Relaxed crystal structures

Na5UO5 (C2/m), relaxed in r2SCAN:
{"group": "C2/m", "cell": {"a": 10.979, "b": 4.579, "c": 6.57, "beta": 108.68}, "sites": [["Na", "2a", 0, 0, 0], ["Na", "4i", 0.2983, 0, 0.1674], ["Na", "4i", 0.3191, 0, 0.6435], ["U", "2c", 0, 0, 0.5], ["O", "2d", 0, 0.5, 0.5], ["O", "4i", 0.1385, 0, 0.3373], ["O", "4i", 0.1498, 0, 0.8043]]}

Na5UO5 (C2/m), relaxed in r2SCAN:
{"group": "C2/m", "cell": {"a": 11.542, "b": 6.695, "c": 10.014, "beta": 124.77}, "sites": [["U", "4i", 0.0032, 0, 0.1799], ["Na", "2c", 0, 0, 0.5], ["Na", "2d", 0, 0.5, 0.5], ["Na", "4i", -0.0336, 0.5, 0.1361], ["Na", "8j", 0.2567, 0.2244, 0.1622], ["Na", "4f", 0.25, 0.25, 0.5], ["O", "4g", 0, 0.2176, 0], ["O", "8j", 0.0056, 0.2332, 0.327], ["O", "4i", 0.2261, 0, 0.3227], ["O", "4i", 0.2185, 0, 0.9621]]}

PrGaTe2 (P21/m), relaxed in r2SCAN:
{"group": "P2_1/m", "cell": {"a": 6.289, "b": 4.468, "c": 8.869, "beta": 110.29}, "sites": [["Pr", "2e", 0.1302, 0.25, 0.2893], ["Ga", "2e", 0.2673, 0.25, 0.808], ["Te", "2e", 0.7036, 0.25, 0.4237], ["Te", "2e", 0.7253, 0.25, 0.9284]]}
